Relaxed structures from a DFT study of the reaction GeH4(g) → GeH3* + H* (dissociative adsorption) at the two atoms of one dimer (bare Si and bare Si) on otherwise Br-covered Si(001)-2×1

They can include metastable forms and reference structures, such as a clean host or a free molecule. Learned potentials proposed many of the starting structures, and made any amorphous part.

A slab (Br14GeH36Si112), relaxed in r2SCAN+rVV10 with the first 64 atoms held:
163
Lattice="15.3748 0 0 0 15.3748 0 0 0 25" pbc="T T F"
H 1.922 0.789 6
H 5.766 0.789 6
H 9.609 0.789 6
H 13.453 0.789 6
H 1.922 3.055 6
H 5.766 3.055 6
H 9.609 3.055 6
H 13.453 3.055 6
H 1.922 4.633 6
H 5.766 4.633 6
H 9.609 4.633 6
H 13.453 4.633 6
H 1.922 6.899 6
H 5.766 6.899 6
H 9.609 6.899 6
H 13.453 6.899 6
H 1.922 8.476 6
H 5.766 8.476 6
H 9.609 8.476 6
H 13.453 8.476 6
H 1.922 10.742 6
H 5.766 10.742 6
H 9.609 10.742 6
H 13.453 10.742 6
H 1.922 12.32 6
H 5.766 12.32 6
H 9.609 12.32 6
H 13.453 12.32 6
H 1.922 14.586 6
H 5.766 14.586 6
H 9.609 14.586 6
H 13.453 14.586 6
Si 1.922 1.922 6.968
Si 5.766 1.922 6.968
Si 9.609 1.922 6.968
Si 13.453 1.922 6.968
Si 1.922 5.766 6.968
Si 5.766 5.766 6.968
Si 9.609 5.766 6.968
Si 13.453 5.766 6.968
Si 1.922 9.609 6.968
Si 5.766 9.609 6.968
Si 9.609 9.609 6.968
Si 13.453 9.609 6.968
Si 1.922 13.453 6.968
Si 5.766 13.453 6.968
Si 9.609 13.453 6.968
Si 13.453 13.453 6.968
Si 0 1.922 8.327
Si 3.844 1.922 8.327
Si 7.687 1.922 8.327
Si 11.531 1.922 8.327
Si 0 5.766 8.327
Si 3.844 5.766 8.327
Si 7.687 5.766 8.327
Si 11.531 5.766 8.327
Si 0 9.609 8.327
Si 3.844 9.609 8.327
Si 7.687 9.609 8.327
Si 11.531 9.609 8.327
Si 0 13.453 8.327
Si 3.844 13.453 8.327
Si 7.687 13.453 8.327
Si 11.531 13.453 8.327
Si 3.876 0 9.684
Si 7.662 0 9.689
Si 11.561 0 9.685
Si 15.342 0 9.685
Si 3.875 3.845 9.686
Si 7.656 3.841 9.681
Si 11.563 3.843 9.684
Si 15.338 3.845 9.687
Si 3.873 7.687 9.682
Si 7.661 7.687 9.681
Si 11.567 7.687 9.681
Si 15.341 7.687 9.683
Si 3.875 11.53 9.686
Si 7.656 11.533 9.681
Si 11.563 11.532 9.683
Si 15.338 11.53 9.687
Si 1.923 0 10.962
Si 9.615 0 10.975
Si 1.919 3.843 10.961
Si 9.607 3.838 10.957
Si 1.921 7.687 10.959
Si 9.614 7.687 10.956
Si 1.919 11.531 10.961
Si 9.608 11.537 10.956
Si 5.768 0 11.121
Si 13.45 0 11.122
Si 5.77 3.845 11.121
Si 13.448 3.853 11.13
Si 5.767 7.687 11.111
Si 13.454 7.687 11.122
Si 5.77 11.53 11.121
Si 13.448 11.522 11.13
Si 1.923 1.922 12.284
Si 9.619 1.926 12.294
Si 1.918 5.766 12.282
Si 9.644 5.761 12.27
Si 1.918 9.609 12.281
Si 9.645 9.613 12.268
Si 9.619 13.448 12.294
Si 1.923 13.453 12.284
Si 5.767 1.923 12.519
Si 13.449 1.924 12.518
Si 5.771 5.775 12.516
Si 13.427 5.775 12.532
Si 5.77 9.6 12.515
Si 13.427 9.599 12.532
Si 5.767 13.451 12.519
Si 13.448 13.451 12.518
Si 7.802 5.764 13.746
Si 7.802 9.612 13.741
Si 0.091 1.92 13.762
Si 3.751 1.924 13.768
Si 7.783 1.921 13.77
Si 11.444 1.936 13.788
Si 0.086 5.773 13.761
Si 3.75 5.763 13.76
Si 11.416 5.865 13.796
Si 11.416 9.509 13.797
Si 0.086 9.602 13.76
Si 3.75 9.612 13.761
Si 11.444 13.438 13.788
Si 0.091 13.454 13.761
Si 3.751 13.451 13.769
Si 7.783 13.454 13.769
Si 8.704 7.689 14.762
Si 8.423 11.522 14.95
Si 0.715 0 14.974
Si 3.13 0 14.975
Si 8.41 0 14.98
Si 10.826 0 14.982
Si 0.704 3.847 14.965
Si 3.119 3.845 14.975
Si 8.424 3.852 14.952
Si 10.839 3.895 14.96
Si 0.717 7.687 14.984
Si 3.143 7.688 14.966
Si 0.703 11.527 14.964
Si 3.118 11.53 14.975
Si 10.838 11.479 14.961
Si 11.032 7.687 15.287
H 7.838 7.7 16.273
Br 7.599 3.927 17.032
Br 4.035 7.69 17.019
Br 7.592 11.434 17.028
Br 3.869 0.002 17.071
Br 11.55 0 17.085
Br 15.364 -0.001 17.075
Br 3.815 3.848 17.088
Br 15.332 3.838 17.059
Br 11.505 3.968 17.092
Br 15.294 7.687 17.062
Br 11.497 11.407 17.095
Br 3.81 11.53 17.089
Br 15.327 11.535 17.057
Br 7.681 15.37 17.082
Ge 8.429 7.693 17.8
H 9.222 6.411 17.901
H 9.24 8.963 17.904
H 7.115 7.697 18.568

A slab (Br14GeH36Si112), relaxed in r2SCAN+rVV10 with the first 64 atoms held:
163
Lattice="15.3748 0 0 0 15.3748 0 0 0 25" pbc="T T F"
H 1.922 0.789 6
H 5.766 0.789 6
H 9.609 0.789 6
H 13.453 0.789 6
H 1.922 3.055 6
H 5.766 3.055 6
H 9.609 3.055 6
H 13.453 3.055 6
H 1.922 4.633 6
H 5.766 4.633 6
H 9.609 4.633 6
H 13.453 4.633 6
H 1.922 6.899 6
H 5.766 6.899 6
H 9.609 6.899 6
H 13.453 6.899 6
H 1.922 8.476 6
H 5.766 8.476 6
H 9.609 8.476 6
H 13.453 8.476 6
H 1.922 10.742 6
H 5.766 10.742 6
H 9.609 10.742 6
H 13.453 10.742 6
H 1.922 12.32 6
H 5.766 12.32 6
H 9.609 12.32 6
H 13.453 12.32 6
H 1.922 14.586 6
H 5.766 14.586 6
H 9.609 14.586 6
H 13.453 14.586 6
Si 1.922 1.922 6.968
Si 5.766 1.922 6.968
Si 9.609 1.922 6.968
Si 13.453 1.922 6.968
Si 1.922 5.766 6.968
Si 5.766 5.766 6.968
Si 9.609 5.766 6.968
Si 13.453 5.766 6.968
Si 1.922 9.609 6.968
Si 5.766 9.609 6.968
Si 9.609 9.609 6.968
Si 13.453 9.609 6.968
Si 1.922 13.453 6.968
Si 5.766 13.453 6.968
Si 9.609 13.453 6.968
Si 13.453 13.453 6.968
Si 0 1.922 8.327
Si 3.844 1.922 8.327
Si 7.687 1.922 8.327
Si 11.531 1.922 8.327
Si 0 5.766 8.327
Si 3.844 5.766 8.327
Si 7.687 5.766 8.327
Si 11.531 5.766 8.327
Si 0 9.609 8.327
Si 3.844 9.609 8.327
Si 7.687 9.609 8.327
Si 11.531 9.609 8.327
Si 0 13.453 8.327
Si 3.844 13.453 8.327
Si 7.687 13.453 8.327
Si 11.531 13.453 8.327
Si 3.876 0 9.685
Si 7.657 0 9.685
Si 11.556 0 9.689
Si 15.342 0 9.684
Si 3.881 3.845 9.687
Si 7.656 3.843 9.684
Si 11.563 3.841 9.681
Si 15.344 3.845 9.686
Si 3.878 7.687 9.683
Si 7.652 7.687 9.681
Si 11.557 7.687 9.681
Si 15.345 7.687 9.682
Si 3.881 11.53 9.687
Si 7.655 11.532 9.684
Si 11.563 11.533 9.681
Si 15.343 11.53 9.686
Si 1.921 0 10.962
Si 9.604 -0.001 10.975
Si 1.924 3.844 10.961
Si 9.611 3.838 10.956
Si 1.923 7.688 10.959
Si 9.605 7.687 10.956
Si 1.924 11.531 10.961
Si 9.611 11.537 10.956
Si 5.769 0 11.122
Si 13.451 0 11.121
Si 13.449 3.845 11.121
Si 5.771 3.853 11.13
Si 5.764 7.687 11.122
Si 13.452 7.687 11.111
Si 5.771 11.522 11.13
Si 13.449 11.53 11.121
Si 1.921 1.922 12.284
Si 9.6 1.926 12.293
Si 1.925 5.766 12.282
Si 9.574 5.761 12.27
Si 1.925 9.609 12.282
Si 9.574 9.613 12.269
Si 9.6 13.447 12.294
Si 1.921 13.453 12.284
Si 5.77 1.924 12.518
Si 13.452 1.923 12.519
Si 5.792 5.775 12.532
Si 13.448 5.774 12.515
Si 5.791 9.6 12.532
Si 13.448 9.601 12.515
Si 5.77 13.451 12.518
Si 13.451 13.451 12.52
Si 11.416 5.764 13.744
Si 11.416 9.612 13.743
Si 0.093 1.923 13.768
Si 3.753 1.92 13.762
Si 7.775 1.936 13.788
Si 11.435 1.921 13.769
Si 0.093 5.763 13.761
Si 3.757 5.773 13.761
Si 7.802 5.866 13.798
Si 7.802 9.51 13.796
Si 0.093 9.612 13.761
Si 3.757 9.602 13.76
Si 7.775 13.438 13.788
Si 0.093 13.451 13.769
Si 3.752 13.454 13.761
Si 11.435 13.453 13.77
Si 10.516 7.689 14.762
Si 0.714 0 14.975
Si 3.13 0 14.974
Si 8.393 0 14.982
Si 10.809 0 14.98
Si 0.726 3.845 14.974
Si 3.141 3.848 14.965
Si 8.38 3.895 14.961
Si 10.796 3.852 14.951
Si 0.701 7.687 14.967
Si 3.127 7.688 14.984
Si 0.725 11.53 14.975
Si 3.14 11.527 14.964
Si 8.379 11.48 14.961
Si 10.795 11.522 14.952
Si 8.188 7.689 15.287
H 11.381 7.693 16.27
Br 11.625 3.926 17.03
Br 15.185 7.689 17.02
Br 11.62 11.436 17.031
Br 3.855 0.001 17.074
Br 7.669 -0.001 17.085
Br 15.351 0.001 17.072
Br 0.032 3.845 17.088
Br 3.888 3.839 17.058
Br 7.716 3.964 17.094
Br 3.925 7.689 17.062
Br 7.717 11.406 17.094
Br 0.032 11.528 17.089
Br 3.889 11.537 17.058
Br 11.538 15.373 17.082
Ge 10.791 7.658 17.798
H 9.964 6.396 17.869
H 10.016 8.947 17.935
H 12.107 7.612 18.562
